Relaxed surfaces of Mg4TeSe2S (I-42m)

Miller indices refer to the conventional cell with roughly a = 6.0 Å, c = 12.0 Å. A slab's termination, or an adsorbate's site, needn't be the most stable one. Unless it was free, the lattice is the bulk crystal's, which may come from another functional.

A (110) slab (12 Mg, 3 S, 6 Se and 3 Te atoms), relaxed in r2SCAN with the first 8 atoms held:
24
Lattice="7.3284 0 0 -2.3906 6.9276 0 0 0 25.1343" pbc="T T F"
Te 0 0 11.414
Mg 2.576 0.997 11.414
S 2.469 3.464 11.414
Mg 4.836 4.167 11.414
Mg 1.232 4.345 13.36
Se 3.664 0 13.54
Se -1.195 3.464 13.54
Mg 6.091 0.882 13.721
Te 2.349 3.549 6.895
S 7.304 0.017 7.152
Mg 2.095 0.951 7.608
Mg 4.722 4.637 7.608
Mg 6.092 0.881 9.051
Se -1.167 3.446 9.317
Se 1.3 6.906 9.317
Mg 1.297 4.299 9.361
Te 2.504 3.439 15.633
S 7.319 0.007 15.697
Mg 2.382 0.688 15.719
Mg 5.065 4.451 15.719
Mg 5.819 1.076 17.302
Mg 0.928 4.562 17.528
Se 3.593 0.074 17.888
Se 6.04 3.507 17.888

A (102) slab (20 Mg, 5 S, 10 Se and 5 Te atoms), relaxed in r2SCAN:
40
Lattice="6.0155 0 0 0 16.9469 0 0 0 23.0113" pbc="T T F"
Te 5.988 16.897 6.87
Se 5.964 4.219 7.194
Se 0.032 12.657 7.159
S 0.013 8.54 7.391
Mg 1.322 2.184 7.597
Mg 1.012 6.418 7.656
Mg 1.325 14.715 7.719
Mg 1.19 10.546 7.796
Mg 4.522 12.766 9.205
Mg 4.543 16.847 9.25
S 3.121 14.812 9.348
Se 3.101 2.057 9.393
Mg 4.709 4.09 9.414
Te 3.108 6.342 9.395
Mg 4.724 8.585 9.417
Se 3.127 10.604 9.431
Mg 1.462 2.152 11.4
Mg 1.752 14.906 11.404
Se 0.079 16.901 11.365
S 0.063 4.203 11.506
Te 0.092 12.676 11.506
Mg 1.462 6.253 11.611
Se 0.079 8.451 11.647
Mg 1.752 10.447 11.608
Te 3.108 2.064 13.616
Mg 4.709 4.316 13.597
Se 3.101 6.349 13.618
Se 3.127 14.749 13.58
Mg 4.724 16.767 13.594
S 3.121 10.54 13.663
Mg 4.543 8.505 13.761
Mg 4.522 12.586 13.807
Mg 1.19 14.806 15.215
Mg 1.325 10.638 15.293
Mg 1.012 1.988 15.355
Mg 1.322 6.222 15.414
S 0.013 16.812 15.62
Se 5.964 4.187 15.817
Se 0.032 12.695 15.852
Te 5.988 8.456 16.141

A (101) slab (24 Mg, 6 S, 12 Se and 6 Te atoms), relaxed in r2SCAN with the first 22 atoms held:
48
Lattice="7.3284 0 0 -2.3906 10.9711 0 0 0 30.4354" pbc="T T F"
Mg 1.237 4.251 11.759
Mg 3.706 9.737 11.759
Te 4.86 1.111 12.532
Te 0 6.597 12.532
Mg 2.283 0.482 13.305
Mg 4.752 5.967 13.305
Se 1.195 2.76 13.875
Se 3.664 8.246 13.875
Mg 6.097 2.343 14.672
Mg 1.237 7.829 14.672
S 4.86 4.41 15.218
S 0 9.895 15.218
Mg 2.493 3.965 15.763
Mg 4.962 9.451 15.763
Se 6.055 0.573 16.561
Se 1.195 6.059 16.561
Mg 6.097 5.362 17.131
Mg 1.237 10.848 17.131
Te 2.391 2.222 17.904
Te 4.86 7.708 17.904
Mg -0.185 1.593 18.677
Mg 2.283 7.078 18.677
Te 7.052 0.218 6.954
Mg 4.714 0.124 8.293
Se -0.806 7.322 8.344
Se 3.297 2.114 8.48
Mg 4.686 8.962 8.463
Mg 0.959 1.418 9.131
S 2.555 9.074 9.719
S -0.272 3.422 10.025
Mg 5.932 5.579 9.959
Mg 0.257 8.484 10.32
Mg 4.662 2.829 10.448
Se -1.226 10.488 11.101
Se 3.659 5.112 11.156
Se 6.065 3.88 19.215
Se 1.182 9.361 19.263
Mg -1.255 8.836 20.039
Mg 3.646 3.47 20.087
S 2.276 5.554 20.621
S 0.521 0.166 20.709
Mg -0.154 5.45 20.852
Mg 0.577 10.846 21.453
Se -1.408 7.235 22.026
Mg 3.401 7.228 22.038
Se 4.145 2.011 22.064
Mg 5.941 0.238 22.169
Te 2.102 9.228 23.307

A (103) slab (32 Mg, 8 S, 16 Se and 8 Te atoms), relaxed in r2SCAN with the first 22 atoms held:
64
Lattice="11.2285 0 0 3.2227 11.5914 0 0 0 27.5934" pbc="T T F"
Se 5.563 1.575 11.675
Se 7.175 7.371 11.675
Mg 8.895 5.464 11.997
Mg 10.507 11.259 11.997
S 9.566 0.462 12.505
S 11.177 6.258 12.505
Mg 1.494 4.4 13.012
Mg 3.105 10.195 13.012
Se 3.952 5.145 13.334
Se 5.563 10.941 13.334
Mg 5.399 3.049 13.797
Mg 7.011 8.845 13.797
Te 7.955 4.032 14.164
Te 9.566 9.828 14.164
Mg 9.636 1.871 14.531
Mg 11.247 7.667 14.531
Se 11.958 2.919 14.993
Se 13.569 8.715 14.993
Mg 2.45 1.012 15.315
Mg 4.061 6.808 15.315
S 4.732 1.806 15.823
S 6.343 7.602 15.823
Te 6.3 1.258 7.135
Te 7.921 7.808 7.135
Mg 8.064 10.611 7.473
Mg 9.473 5.777 8.236
Se 10.447 0.425 8.289
Se 11.924 6.245 8.269
Mg 11.341 11.207 8.288
Mg 2.419 4.623 9.078
Mg 4.033 10.33 9.141
S 4.76 4.901 9.156
S 6.403 10.737 9.28
Mg 6.14 2.956 9.479
Mg 7.789 8.734 9.715
Se 8.63 3.932 9.874
Se 10.295 9.638 10.016
Mg 10.157 1.841 10.421
Mg 11.816 7.555 10.445
Te 1.522 2.7 10.818
Te 3.19 8.42 10.863
Mg 4.917 6.204 11.152
Mg 3.273 0.587 11.259
Mg 9.471 11.549 16.328
Mg 7.778 5.638 16.418
Se 8.72 0.684 16.644
Se 10.271 6.5 16.634
Mg 11.866 4.533 17.108
Mg 13.411 10.221 17.124
Te 4.79 11.163 17.487
Te 3.233 5.473 17.671
Mg 6.575 8.848 17.822
Mg 4.858 3.128 18.013
Mg 8.941 2.666 18.233
Mg 10.668 8.332 18.331
Se 8.807 10.061 18.338
Se 7.087 4.281 18.443
Mg 1.567 1.847 19.113
S 11.041 3.375 19.053
S 12.756 9.076 19.133
Mg 3.524 7.773 19.304
Mg 6.819 10.937 19.803
Se 3.837 1.838 20.086
Se 5.766 8.544 20.19
